Relaxed structures: Sr3Si on amorphous HfO2

The learned potential PET-MAD made the oxide and the electrode by melting and quenching. DFT then relaxed the atoms toward forces of 0.1 eV/Å.

A periodic stack of oxide and electrode (Hf42O84Si7Sr20), relaxed in r2SCAN:
153
Lattice="10.5 0 0 0 10.5 0 0 0 25.613" pbc="T T T"
Hf 8.79 0.596 0.035
Hf 5.422 0.127 0.204
O 8.808 2.687 0.308
Hf 4.241 5.608 0.309
O 10.493 9.772 0.253
O 7.356 9.71 0.695
Hf 7.201 6.765 0.803
O 1.255 2.143 1.119
O 0.539 7.579 1.306
O 5.938 5.538 1.641
O 3.618 4.157 1.662
O 0.696 4.638 1.659
O 4.908 9.406 1.702
O 3.501 6.776 1.822
O 2.065 9.975 1.838
O 8.839 6.214 2.044
O 9.13 0.356 2.192
O 6.097 1.146 2.169
Hf 0.214 9.347 2.366
Hf 2.068 3.298 2.587
O 6.917 7.83 2.613
Hf 0.308 6.238 2.793
Hf 3.471 8.589 2.801
Hf 6.989 9.832 2.784
Hf 4.434 5.413 3.337
O 3.01 1.735 3.503
O 9.459 8.212 3.592
O 1.561 7.793 3.685
Hf 4.982 1.516 3.78
Hf 9.318 1.48 3.944
O 0.5 2.733 3.911
O 5.174 3.512 3.949
Hf 8.001 6.659 3.894
O 2.46 4.829 4.013
O 4.412 7.402 4.18
O 8.194 3.066 4.278
O 5.585 10.088 4.255
O 0.228 10.36 4.28
O 9.705 5.553 4.407
O 2.94 9.836 4.435
O 8.02 0.02 4.57
O 6.413 5.611 4.623
Hf 1.807 1.026 5.134
O 7.706 7.847 5.499
O 5.973 1.728 5.618
Hf 6.563 3.668 5.558
Hf 9.926 3.858 5.575
Hf 9.274 9.083 5.584
Hf 2.155 8.419 5.677
O 10.11 1.778 5.972
Hf 5.149 6.691 5.976
Hf 3.008 4.542 6.057
O 2.749 2.506 6.156
O 0.3 8.027 6.328
Hf 6.323 10.225 6.321
O 0.956 4.664 6.505
O 3.069 6.789 6.574
O 8.26 3.904 6.721
O 5.116 8.67 6.676
O 1.969 10.245 6.697
O 5.119 4.647 6.796
O 8.213 9.912 7.138
Sr 8.713 1.743 8.105
Sr 0.636 6.282 8.195
Sr 2.483 1.442 8.465
Si 5.589 0.789 8.883
Sr 4.082 8.396 8.876
Sr 5.44 4.289 9.34
Sr 7.829 8.816 9.469
Si 6.979 1.794 10.645
Sr 8.886 3.966 11.809
Sr 1.236 7.842 11.787
Sr 4.612 0.238 12.019
Si 5.853 3.083 12.46
Sr 5.856 6.67 13.076
Sr 8.351 0.073 13.237
Sr 2.696 3.776 13.557
Si 2.832 6.888 14.368
Sr 10.191 6.513 14.888
Si 5.501 9.655 15.061
Sr 2.222 9.93 15.144
Sr 5.71 2.148 15.698
Si 4.596 7.588 15.87
Sr 10.187 2.112 16.632
Si 2.813 2.677 16.928
Sr 7.792 8.666 17.132
Sr 2.551 5.916 17.558
O 6.218 2.281 18.214
Sr 6.853 5.079 18.166
Sr 3.828 9.415 18.352
O 8.642 0.011 18.668
O 0.464 5.234 19.046
O 0.134 1.929 19.104
Hf 4.311 2.738 19.119
O 8.108 7.106 19.106
O 6.215 9.168 19.094
Hf 6.779 0.631 19.232
Hf 10.43 0.001 19.554
Hf 1.344 3.475 19.574
O 3.162 4.58 19.559
O 5.528 6.449 19.614
O 4.75 0.742 19.858
Hf 9.662 6.296 20.112
O 8.475 4.578 20.22
O 1.974 10.071 20.2
O 2.769 2.186 20.333
O 5.54 3.955 20.44
Hf 6.696 7.781 20.515
O 10.28 8.458 20.515
O 7.182 1.548 20.915
Hf 4.188 5.723 20.922
Hf 1.801 8.291 21.202
Hf 7.257 3.561 21.336
Hf 3.378 0.623 21.415
O 10.083 0.452 21.593
O 0.978 3.548 21.608
O 7.319 9.52 21.619
O 8.323 7.12 21.801
O 0.062 5.976 21.958
O 2.655 6.634 22.064
O 5.305 7.19 22.098
O 3.421 9.208 22.139
O 3.573 4.291 22.512
Hf 9.242 8.934 22.472
O 4.897 1.52 22.634
Hf 0.243 2.005 22.691
Hf 6.798 0.581 22.837
O 7.315 4.772 22.939
O 2.206 1.413 22.959
O 7.831 2.381 23.033
Hf 1.666 5.082 22.995
O 0.729 8.628 22.978
Hf 9.048 5.855 23.416
O 9.938 3.808 23.63
Hf 4.267 8.003 23.641
Hf 3.785 2.784 23.839
O 8.522 10.35 23.774
O 5.468 9.671 24.034
O 9.215 7.731 24.223
O 2.04 3.652 24.539
O 0.173 1.45 24.629
O 0.45 5.845 24.58
O 2.983 6.519 24.572
Hf 7.274 3.497 24.66
O 5.227 3.877 24.841
Hf 0.861 7.849 24.91
O 2.547 9.117 24.874
O 6.754 1.414 24.988
O 5.554 7.058 25.131
O 8.077 5.32 25.257
O 3.733 1.248 25.405
Hf 1.844 0.418 25.593
Hf 0.193 3.55 25.569

A periodic stack of oxide and electrode (Hf42O84Si7Sr20), relaxed in r2SCAN:
153
Lattice="10.5 0 0 0 10.5 0 0 0 25.4952" pbc="T T T"
Hf 5.231 2.955 0.168
O 9.522 7.307 0.244
O 4.369 1.035 0.376
O 7.051 1.92 0.584
O 9.316 9.865 0.869
O 0.966 5.486 1.013
Hf 2.424 7.288 1.004
O 3.617 8.901 1.287
Hf 5.448 8.168 1.465
O 3.769 3.071 1.599
O 6.962 6.695 1.583
O 2.039 0.739 1.693
Hf 10.488 1.04 1.739
O 9.59 2.992 1.774
O 4.017 6.294 1.811
O 6.633 9.779 1.793
O 6.007 3.955 1.851
Hf 9.762 8.18 2.145
Hf 3.876 1.17 2.451
Hf 7.472 2.682 2.513
O 1.267 7.855 2.493
Hf 0.093 4.576 2.665
O 9.382 6.154 2.692
Hf 4.158 4.616 2.845
O 5.928 1.368 3.191
O 2.137 4.511 3.223
O 0.084 9.981 3.169
O 8.515 1.014 3.268
O 8.239 8.344 3.355
Hf 7.472 6.311 3.633
O 0.586 2.085 3.768
O 5.726 8.186 3.755
Hf 7.022 9.988 3.836
O 8.116 4.218 3.869
O 3.341 10.291 4.016
O 3.604 2.45 4.102
Hf 1.636 9.028 4.212
O 5.551 5.204 4.258
O 0.251 4.689 4.81
O 0.28 7.536 4.798
Hf 9.842 0.831 4.9
Hf 1.864 3.215 4.933
O 2.883 7.553 4.987
O 8.218 6.655 5.445
Hf 4.642 8.348 5.548
O 8.445 9.92 5.452
O 5.807 10.256 5.485
Hf 4.065 1.001 5.682
O 0.626 9.963 5.745
Hf 8.895 4.445 5.914
O 3.039 4.7 5.897
Hf 1.415 6.186 5.917
O 9.101 2.337 6.008
Hf 5.184 4.609 6.193
Hf 9.54 8.15 6.311
O 2.276 1.789 6.361
O 5.022 2.557 6.586
O 5.24 6.797 6.574
O 3.655 9.757 6.697
O 7.103 4.516 6.824
Sr 7.327 0.927 7.338
O 0.981 7.548 7.298
Sr 1.643 9.924 8.048
Sr 2.775 3.196 8.309
Sr 6.853 6.545 8.33
Si 9.038 8.951 8.891
Sr 0.198 6.296 9.215
Si 7.529 10.091 10.333
Si 1.97 1.55 10.96
Sr 9.319 2.463 11.339
Sr 5.111 1.034 11.397
Sr 0.083 9.408 11.902
Sr 2.765 4.412 12.063
Sr 6.872 7.579 12.184
Si 7.772 0.06 12.941
Sr 2.378 1.134 14.259
Sr 9.918 6.038 14.452
Sr 3.29 7.548 14.482
Si 8.582 9.01 14.588
Sr 6.322 3.951 14.655
Si 7.049 7.23 15.221
Si 0.505 9.001 15.247
Sr 5.955 10.179 15.826
Sr 9.465 1.368 15.882
Sr 1.879 4.58 17.676
Sr 8.782 8.595 17.788
Sr 5.725 6.162 17.872
O 6.649 9.962 18.232
O 9.211 0.948 18.328
Sr 2.186 8.669 18.394
O 1.653 2.464 18.729
Hf 7.299 1.619 18.809
O 5.051 2.034 18.982
O 10.359 4.877 19.181
O 2.141 6.384 19.266
O 7.723 6.807 19.419
Hf 3.203 1.451 19.541
Hf 8.345 4.703 19.537
O 4.355 4.829 19.452
O 4.777 7.587 19.631
O 10.301 7.986 19.723
O 3.832 10.09 19.698
O 1.221 0.117 19.815
Hf 10.496 1.831 19.796
Hf 5.649 9.428 19.856
O 8.66 2.77 20.058
Hf 5.392 3.479 20.533
O 6.791 0.638 20.562
Hf 0.525 6.185 20.552
Hf 3.631 6.266 20.679
O 6.912 4.885 21.011
Hf 0.242 9.393 21.119
O 3.671 2.405 21.187
O 1.849 7.996 21.324
O 9.612 0.633 21.386
Hf 7.811 7.185 21.43
O 9.216 5.582 21.52
O 0.976 2.451 21.552
O 6.415 8.69 21.635
O 1.94 5.244 21.691
O 4.407 4.761 22.05
O 9.172 8.463 22.18
Hf 7.687 1.099 22.329
O 6.443 2.743 22.325
Hf 2.585 3.403 22.639
O 4.152 7.278 22.585
Hf 7.662 4.294 22.882
O 8.897 2.691 23.025
O 6.916 6.379 23.09
O 0.871 9.832 23.051
Hf 0.156 1.621 23.307
Hf 2.3 8.058 23.302
O 0.421 7.117 23.503
O 6.373 0.211 23.617
O 2.362 1.572 23.628
Hf 5.588 8.805 23.633
O 0.864 3.726 23.845
O 8.94 0.263 23.892
Hf 4.63 5.64 23.867
O 3.67 9.486 23.889
Hf 9.838 8.878 24.277
O 3.829 3.821 24.37
O 8.873 5.091 24.472
O 7.717 8.477 24.481
O 6.307 4.533 24.603
Hf 0.326 5.451 24.608
O 2.734 6.417 24.597
O 5.445 7.202 25.041
Hf 2.54 0.265 25.142
Hf 7.586 6.537 25.168
O 0.528 1.113 25.291
O 1.455 8.794 25.256
Hf 7.311 10.424 25.486

A periodic stack of oxide and electrode (Hf42O84Si7Sr20), relaxed in r2SCAN:
153
Lattice="10.5 0 0 0 10.5 0 0 0 24.8031" pbc="T T T"
O 1.243 1.016 0.019
Hf 4.671 3.752 0
Hf 2.588 10.059 0.202
O 6.687 0.886 0.459
O 4.718 5.802 0.638
O 1.914 5.952 0.819
O 9.532 6.538 0.761
O 7.221 5.388 0.987
O 2.851 3.485 1.052
Hf 5.882 9.512 1.071
Hf 10.304 1.826 1.279
O 8.299 2.822 1.443
O 4.038 0.174 1.501
O 5.283 2.795 1.584
O 0.365 3.941 1.63
Hf 0.611 7.517 1.569
O 7.118 7.918 1.597
Hf 8.952 4.923 2.017
O 1.709 9.396 1.952
O 4.628 8.14 2.238
O 1.396 1.562 2.427
Hf 5.871 6.262 2.378
O 9.473 0.571 2.48
Hf 3.452 1.912 2.482
Hf 6.865 1.78 2.743
O 6.739 10.235 2.812
Hf 2.012 5.043 2.881
O 9.954 8.384 2.991
O 2.087 7.132 3.16
O 6.534 4.443 3.434
O 4.109 5.431 3.355
Hf 3.221 8.927 3.486
Hf 0.516 0.028 3.693
Hf 7.971 8.669 3.792
O 5.096 2.03 3.879
O 9.199 4.125 3.926
O 2.896 0.46 4.019
O 2.858 3.282 3.958
O 6.463 7.154 4.237
O 7.682 1.899 4.547
Hf 4.847 3.968 4.566
Hf 0.407 7.109 4.591
O 1.03 5.129 4.721
Hf 7.858 5.516 4.748
O 1.452 8.919 4.779
O 9.344 9.976 4.828
O 0.599 1.644 4.958
O 4.339 8.784 5.14
O 8.91 7.253 5.18
O 6.958 9.568 5.427
Hf 2.599 1.936 5.639
Hf 10.23 3.515 5.603
O 6.033 5.134 5.891
Hf 8.221 0.653 5.96
Hf 5.099 7.024 5.986
O 3.299 6.504 6.177
O 4.088 3.205 6.362
O 8.938 4.875 6.459
Hf 5.314 10.05 6.519
O 3.451 0.524 6.808
O 9.178 2.23 6.867
O 1.366 3.071 6.897
Sr 2.276 8.679 7.156
O 6.52 1.006 7.264
Sr 7.128 3.499 7.427
Sr 2.437 5.067 7.75
Sr 9.121 7.103 7.787
Si 5.44 8.204 8.347
Sr 0.145 1.743 8.697
Sr 4.319 1.938 8.703
Sr 7.201 10.46 9.728
Si 6.833 3.156 10.384
Si 1.341 6.536 10.476
Sr 6.017 6.099 10.96
Sr 3.37 8.926 11.06
Sr 9.447 4.446 11.644
Sr 2.658 3.915 12.047
Sr 9.885 8.441 12.332
Si 1.901 6.876 12.913
Sr 6.241 2.143 13.193
Si 4.054 6.17 13.728
Sr 6.259 8.568 13.92
Si 8.356 6.117 13.961
Si 0.343 5.728 14.302
Sr 5.975 5.166 15.845
Sr 9.472 3.758 16.07
Sr 2.469 7.762 16.133
Sr 2.67 3.939 16.17
Sr 9.083 7.367 16.747
Sr 7 0.897 17.306
O 4.466 4.414 17.928
O 0.909 3.452 18.037
O 0.801 7.435 18.026
O 3.826 8.154 18.166
O 0.763 0.088 18.345
O 9.338 5.352 18.288
O 6.53 6.556 18.337
Hf 0.879 5.444 18.712
O 4.091 1.102 18.837
O 6.628 2.829 18.833
Hf 4.308 6.293 18.935
O 8.938 8.654 18.948
O 6.215 9.754 18.911
Hf 7.496 4.842 18.999
O 8.802 1.392 19.147
Hf 0.231 1.8 19.076
Hf 4.663 2.968 19.35
Hf 0.413 8.865 19.277
Hf 4.235 9.661 19.458
Hf 7.151 8.147 19.693
O 2.693 5.734 20.009
O 5.546 4.894 20.312
O 2.246 9.315 20.296
O 5.14 7.807 20.437
Hf 7.475 1.938 20.574
O 0.333 4.844 20.658
O 7.952 6.343 20.691
O 3.166 3.071 20.776
O 8.006 3.778 20.878
O 0.545 1.797 20.961
O 0.356 7.643 21.003
O 5.523 2.097 21.117
O 7.218 9.103 21.508
O 4.543 10.174 21.531
Hf 2.123 4.6 21.624
Hf 9.708 6.164 21.911
Hf 3.723 1.526 22.084
Hf 6.687 4.996 22.06
Hf 1.696 8.745 22.128
O 10.401 9.963 22.216
O 8.019 1.245 22.391
O 3.34 7.557 22.424
Hf 5.345 8.515 22.431
O 2.323 0.104 22.841
Hf 0.399 1.372 22.951
O 1.827 2.92 22.96
Hf 8.54 9.711 22.975
O 0.817 5.534 23.077
O 6.038 6.632 23.064
O 8.366 5.359 23.187
O 9.157 7.781 23.189
O 3.314 4.943 23.427
O 6.393 3.597 23.557
O 4.247 1.994 23.831
O 9.997 2.947 24.111
O 6.915 8.922 24.075
Hf 7.783 2.17 24.302
O 9.253 0.575 24.408
Hf 3.351 6.807 24.359
O 1.696 8.281 24.378
O 4.355 8.837 24.376
Hf 7.774 6.926 24.542
Hf 1.273 4.176 24.566

A periodic stack of oxide and electrode (Hf42O84Si7Sr20), relaxed in r2SCAN:
153
Lattice="10.5 0 0 0 10.5 0 0 0 24.5721" pbc="T T T"
O 4.811 0.401 0.102
O 8.813 8.677 0.129
Hf 5.882 4.547 0.229
Hf 3.493 1.98 0.353
Hf 3.637 7.22 0.393
O 1.596 1.257 0.824
Hf 7.638 7.192 0.907
O 5.636 7.914 1.02
O 9.136 3.091 1.131
O 7.237 0.142 1.172
O 9.528 6.418 1.334
O 1.943 6.487 1.263
O 3.339 9 1.436
O 0.709 9.416 1.447
O 4.439 5.684 1.545
O 5.845 2.97 1.578
O 3.247 3.302 1.835
Hf 5.272 9.774 1.765
O 7.033 5.435 1.854
Hf 9.248 9.632 1.947
Hf 7.643 2.035 2.031
O 3.841 0.918 2.372
O 0.771 3.959 2.612
O 7.746 8.382 2.589
Hf 2.136 10.351 2.639
Hf 9.402 4.77 2.652
Hf 2.649 5.072 2.664
O 9.059 0.81 2.992
O 8.139 3.411 3.437
Hf 5.569 5.592 3.4
Hf 4.543 2.749 3.5
O 6.424 1.581 3.698
O 9.996 8.919 3.83
O 5.261 9.408 3.778
O 3.718 6.342 4.019
O 1.086 1.032 4.073
O 8.724 6.129 4.052
O 2.545 9.139 4.175
O 1.038 6.149 4.336
Hf 0.774 3.106 4.477
O 2.723 3.832 4.479
Hf 7.906 7.923 4.611
O 5.904 4.094 4.733
Hf 9.678 0.199 4.923
O 6.121 7.072 4.94
O 4.207 1.514 5.11
Hf 5.814 0.327 5.223
Hf 1.096 8.105 5.247
Hf 4.114 8.083 5.197
O 7.823 9.891 5.247
Hf 7.61 3.048 5.367
O 9.568 2.09 5.621
Hf 9.835 5.579 5.739
Hf 2.491 5.631 5.81
O 0.831 4.147 6.273
O 0.254 9.723 6.315
O 8.71 7.303 6.363
Sr 2.527 0.434 6.458
O 6.784 1.624 6.527
O 8.347 4.423 6.626
O 4.839 9.592 6.55
O 4.061 6.492 6.749
O 0.856 6.75 6.795
Sr 6.458 6.064 7.219
Sr 10.22 2.842 8.063
Sr 9.898 8.367 8.305
Sr 6.058 0.352 8.643
Sr 3.417 7.946 8.636
Si 2.013 0.767 9.571
Si 6.372 7.791 10.011
Sr 3.391 3.467 10.446
Sr 7.84 5.076 10.874
Sr 3.741 10.112 12.098
Sr 0.359 1.99 12.213
Sr 0.76 6.057 12.838
Sr 7.909 8.698 12.757
Sr 4.867 6.343 12.979
Si 3 3.575 13.623
Sr 6.198 2.598 13.768
Si 7.978 5.517 14.001
Si 5.589 9.853 14.637
Si 3.671 8.367 15.039
Sr 0.774 9.346 15.105
Si 9.328 7.133 15.305
Sr 3.412 1.233 16.079
Sr 9.647 4.126 16.337
Sr 2.58 5.571 16.396
Sr 6.268 7.142 16.598
Sr 7.928 10.082 16.672
O 8.936 1.807 17.163
O 0.081 9.559 17.537
Hf 0.065 0.995 18.169
O 0.671 5.619 18.208
O 3.449 4.277 18.43
O 8.201 4.368 18.357
Hf 0.116 7.654 18.373
O 6.32 9.128 18.429
O 5.827 2.442 18.566
O 3.75 7.523 18.605
O 3.635 0.634 18.72
Hf 7.798 2.475 18.758
O 6.086 5.95 18.817
O 8.753 7.658 19.072
O 8.55 0.345 19.234
Hf 4.423 9.334 19.231
Hf 4.044 2.566 19.408
O 9.982 2.62 19.512
Hf 4.268 5.798 19.505
Hf 0.82 4.298 19.729
Hf 7.878 5.806 19.759
O 0.678 0.439 20.034
O 1.054 7.829 20.075
Hf 7.569 9.181 20.094
O 2.155 2.833 20.657
O 9.689 5.045 20.704
O 7.62 2.215 20.773
O 2.242 5.45 20.802
O 5.695 9.57 20.838
O 4.624 4.03 20.921
O 7.201 7.387 21.041
O 3.106 9.468 20.961
Hf 9.529 1.311 21.111
O 4.29 6.901 21.186
Hf 2.24 0.854 21.26
O 4.369 1.458 21.298
O 7.12 4.803 21.355
Hf 2.307 7.577 21.621
O 8.607 10.099 21.77
Hf 6.151 2.886 22.01
O 0.584 0.922 22.5
O 9.561 2.84 22.545
Hf 3.146 4.455 22.511
Hf 5.834 7.177 22.51
Hf 8.809 4.848 22.636
Hf 4.805 10.257 22.672
O 6.495 1.042 22.881
O 9.549 6.662 22.877
O 2.844 0.39 23.221
O 4.06 8.302 23.208
O 2.22 6.145 23.258
O 1.204 8.399 23.265
O 6.471 8.939 23.284
O 4.654 5.685 23.526
O 4.628 3.198 23.599
O 7.214 3.623 23.596
O 2.09 3.17 23.662
Hf 7.876 10.285 23.672
O 7.108 6.138 23.824
O 10.423 4.653 24.087
Hf 1.036 10.199 24.096
Hf 0.097 2.661 24.296
Hf 0.366 6.613 24.316
O 9.646 0.602 24.541

A periodic stack of oxide and electrode (Hf42O84Si7Sr20), relaxed in r2SCAN:
153
Lattice="10.5 0 0 0 10.5 0 0 0 25.188" pbc="T T T"
Hf 6.183 4.319 0.237
Hf 1.502 1.595 0.261
Hf 7.83 1.374 0.355
O 8.035 5.431 0.41
Hf 0.145 8.893 0.382
O 9.565 2.479 0.946
O 9.095 10.251 1.001
O 1.314 10.338 1.23
O 6.568 0.039 1.431
O 7.157 7.69 1.384
O 1.657 7.934 1.425
O 6.529 2.7 1.483
O 2.375 5.421 1.745
O 4.088 9.876 1.685
O 10.098 5.011 1.79
O 9.657 7.623 1.823
O 6.11 5.127 2.132
O 1.482 2.429 2.191
Hf 8.131 5.985 2.369
Hf 8.141 9.134 2.35
Hf 0.89 6.464 2.597
Hf 2.436 9.32 2.743
O 4.241 1.884 2.917
Hf 10.115 3.239 2.852
Hf 5.381 0.216 3.165
Hf 5.74 3.475 3.358
O 8.374 4.293 3.498
O 1.672 0.314 3.835
O 6.9 9.606 3.872
Hf 2.495 2.352 3.951
O 1.69 7.822 3.976
O 9.503 9.372 4.004
O 9.412 1.845 4.138
O 7.739 7.082 4.051
O 6.534 1.765 4.167
O 4.093 9.477 4.208
O 1.075 3.825 4.272
O 10.223 6.201 4.35
O 4.084 3.637 4.647
Hf 10.489 0.372 5.004
O 6.562 4.37 5.107
Hf 8.398 5.504 5.371
Hf 7.966 8.868 5.466
Hf 7.748 2.284 5.701
Hf 4.357 8.066 5.723
O 1.478 1.78 5.812
Hf 0.61 7.485 5.763
O 9.193 3.782 6.14
O 8.457 0.383 6.181
O 6.255 8.489 6.298
O 8.973 7.334 6.416
Hf 1.037 3.743 6.467
Hf 4.928 4.244 6.488
O 2.481 7.92 6.486
O 0.286 9.483 6.458
O 4.718 6.239 6.657
O 0.735 5.771 6.888
O 6.256 2.61 7.002
O 2.906 3.985 7.061
Sr 2.436 10.201 7.545
Sr 2.786 6.311 8.303
Sr 6.437 7.184 8.3
Sr 9.505 10.329 8.668
Sr 9.68 5.501 8.834
Sr 6.527 2.817 9.388
Sr 1.939 3.159 10.269
Si 1.481 8.697 10.446
Si 1.386 6.29 11.092
Sr 4.706 9.788 11.055
Si 4.606 2.247 11.81
Sr 4.657 5.373 11.872
Sr 9.056 7.918 11.947
Sr 1.076 0.631 13.2
Sr 7.317 1.692 13.423
Si 3.043 3.044 13.489
Sr 2.516 7.934 13.609
Sr 0.415 4.761 13.692
Si 4.196 0.847 13.779
Si 3.472 5.121 14.847
Sr 6.697 5.702 15.229
Si 1.98 9.88 16.061
Sr 9.472 8.921 16.165
Sr 3.637 2.574 16.602
Sr 5.279 9.731 16.551
Sr 10.333 2.389 17.075
O 7.21 5.395 17.524
Sr 2.646 6.746 17.559
Hf 6.926 7.198 18.392
O 8.649 8.171 18.414
O 1.937 2.06 18.517
Hf 1.834 10.491 18.517
O 4.922 7.679 18.612
O 9.605 4.072 18.718
O 0.541 6.583 18.81
O 6.493 10.147 18.894
O 10.265 10.311 18.89
O 7.302 2.149 19.012
O 4.552 2.864 18.965
O 3.923 0.101 19.11
Hf 7.693 4.123 19.057
O 2.134 8.661 19.353
Hf 8.35 0.276 19.537
Hf 10.286 8.199 19.709
Hf 5.513 1.289 19.77
O 2.552 4.935 19.801
O 6.91 5.859 19.943
Hf 0.315 5.062 20.04
Hf 4.123 8.802 20.006
Hf 2.871 2.857 20.175
O 0.917 3.188 20.803
O 8.484 9.265 20.867
O 9.222 1.42 21.044
O 8.043 3.955 21.099
O 1.855 0.595 21.239
O 6.835 0.934 21.348
O 4.274 1.784 21.365
O 4.986 6.212 21.613
O 0.432 8.606 21.591
O 5.385 9.226 21.555
Hf 3.016 5.735 21.68
O 3.132 7.981 21.652
Hf 6.938 5.549 21.936
O 1.025 5.772 21.877
Hf 0.342 1.751 22.007
O 3.108 3.833 22.256
Hf 7.275 9.66 22.395
Hf 7.814 2.438 22.491
O 7.044 7.565 22.503
Hf 1.94 9.53 22.608
O 6.059 3.701 22.676
Hf 10.276 7.036 22.838
O 9.753 3.04 23.12
Hf 4.821 7.715 23.069
Hf 4.416 2.624 23.254
O 8.651 5.738 23.253
O 8.196 0.641 23.616
O 0.848 0.582 23.738
O 3.267 6.38 23.687
O 3.663 9.347 23.8
O 1.125 8.311 23.953
O 9.107 8.348 24.101
O 5.843 1.388 24.195
O 5.899 6.096 24.182
O 6.158 8.971 24.267
O 7.732 3.22 24.477
O 0.463 5.866 24.508
Hf 7.521 7.226 24.614
O 3.333 1.389 24.692
O 1.255 3.488 24.789
Hf 9.683 4.269 24.76
O 4.232 3.978 24.897
Hf 2.42 5.132 25.025
Hf 4.818 10.379 25.07

A periodic stack of oxide and electrode (Hf42O84Si7Sr20), relaxed in r2SCAN:
153
Lattice="10.5 0 0 0 10.5 0 0 0 25.1828" pbc="T T T"
O 6.565 5.004 0.029
O 2.477 6.123 0.062
Hf 3.288 1.788 0.238
O 4.394 3.588 0.306
O 0.131 5.5 0.469
O 1.84 8.601 0.527
Hf 6.582 2.926 0.652
O 8.594 3.716 0.801
Hf 5.972 10.288 0.767
Hf 6.206 6.939 0.896
O 4.688 8.635 0.917
O 7.507 8.848 0.955
Hf 0.23 3.478 1.263
O 4.554 6.09 1.485
O 2.46 0.505 1.558
O 5.149 1.589 1.602
Hf 1.308 6.894 1.579
Hf 0.438 10 1.554
O 2.249 3.107 1.671
O 8.038 6.257 1.748
O 10.165 8.087 1.688
O 0.002 1.641 2.052
Hf 3.92 4.441 2.269
O 5.996 3.885 2.483
O 7.724 2.255 2.724
O 9.102 10.068 2.806
O 6.043 10.165 2.841
O 10.086 4.531 2.936
O 2.067 5.472 2.938
Hf 8.315 8.215 2.868
Hf 8.004 4.355 2.973
O 6.151 7.552 2.991
O 2.621 7.925 3.063
Hf 4.504 8.859 3.213
Hf 2.366 1.371 3.405
Hf 5.897 1.693 3.623
O 1.088 10.215 3.595
O 3.844 2.808 3.723
Hf 9.366 1.346 3.856
O 3.912 0.194 4.195
O 4.499 5.357 4.171
O 9.854 7.591 4.21
O 0.864 2.278 4.505
O 7.605 5.543 4.534
Hf 2.786 6.536 4.603
O 7.494 0.87 4.773
Hf 0.35 4.208 4.759
O 4.391 7.898 5.032
O 7.507 8.296 4.987
Hf 5.982 6.573 5.205
Hf 0.571 9.108 5.238
O 5.897 2.862 5.297
O 2.228 4.673 5.479
O 9.793 0.239 5.564
Hf 4.121 3.746 5.651
Hf 8.952 6.883 5.942
O 1.535 7.383 5.864
Hf 7.861 10.013 6.119
O 9.847 5.11 6.216
O 3.271 2.075 6.392
O 2.017 9.929 6.386
Sr 7.718 3.7 6.636
O 5.02 5.304 6.629
Hf 3.905 0.219 6.664
O 9.633 8.55 6.774
O 5.912 10.213 6.775
O 7.213 6.616 6.914
Sr 0.858 1.408 7.437
Sr 1.815 8.144 8.316
Sr 5.715 6.316 8.836
Sr 6.488 0.228 9.153
Si 3.445 0.334 9.265
Si 1.469 0.798 10.588
Sr 0.636 4.469 10.756
Si 3.142 6.188 10.784
Sr 4.211 2.77 11.298
Sr 9.061 1.614 11.491
Si 7.458 9.048 11.52
Sr 4.171 9.051 11.779
Sr 0.02 8.562 11.899
Sr 7.326 6.044 12.654
Si 9.941 4.288 13.635
Sr 3.074 5.449 13.944
Sr 6.955 10.297 14.241
Sr 1.387 1.78 14.306
Si 4.705 2.224 14.578
Sr 10.359 6.72 15.692
Sr 7.641 3.552 15.891
Si 2.777 6.805 16.825
Sr 5.889 6.955 16.965
Sr 3.578 10.13 16.955
Sr 3.995 3.765 17.381
Sr 9.838 10.025 17.77
O 6.22 4.738 18.127
O 10.312 7.488 18.092
O 3.285 1.511 18.414
O 7.304 8.063 18.64
O 5.444 10.18 18.908
Hf 1.44 2.216 18.989
O 1.987 4.125 19.046
Hf 8.782 6.739 19.035
Hf 1.426 6.245 19.052
O 10.088 1.644 19.338
O 10.045 5.282 19.666
Hf 4.487 1.062 19.988
O 4.693 3.178 19.976
Hf 6.339 4.376 20.036
Hf 6.749 9.227 20.132
O 8.827 9.953 20.072
O 3.119 6.088 20.265
O 7.901 3.236 20.397
O 1.247 7.929 20.525
O 3.204 9.926 20.505
O 7.557 5.955 20.603
Hf 8.74 1.41 20.839
O 2.379 2.091 20.829
O 6.664 0.756 20.974
Hf 3.054 4.174 21.068
O 5.369 7.984 21.117
Hf 3.213 7.914 21.237
Hf 10.02 8.738 21.337
Hf 9.418 4.632 21.525
O 1.133 4.576 21.686
O 5.206 5.065 21.731
O 0.485 0.238 21.92
O 7.876 8.422 21.872
O 4.44 1.226 22.068
O 9.699 2.712 22.128
Hf 2.571 0.424 22.205
Hf 6.721 6.856 22.385
O 8.486 0.567 22.853
O 7.719 5.043 22.904
O 2.527 6.776 22.858
O 3.158 9.141 22.983
Hf 6.208 0.95 23.099
O 3.168 4.034 23.16
O 10.019 5.675 23.189
O 10.035 8.47 23.239
Hf 10.385 1.393 23.572
O 6.165 2.905 23.689
Hf 5.062 4.607 23.743
Hf 1.419 5.189 23.67
O 6.419 9.572 23.837
O 1.941 1.203 23.984
O 5.154 6.762 23.951
Hf 8.428 9.238 24.148
O 7.732 7.222 24.279
O 4.622 0.646 24.54
O 0.461 3.209 24.465
Hf 3.332 7.859 24.54
Hf 8.652 5.478 24.764
O 9.93 0.021 25.036
O 7.257 1.129 25.155
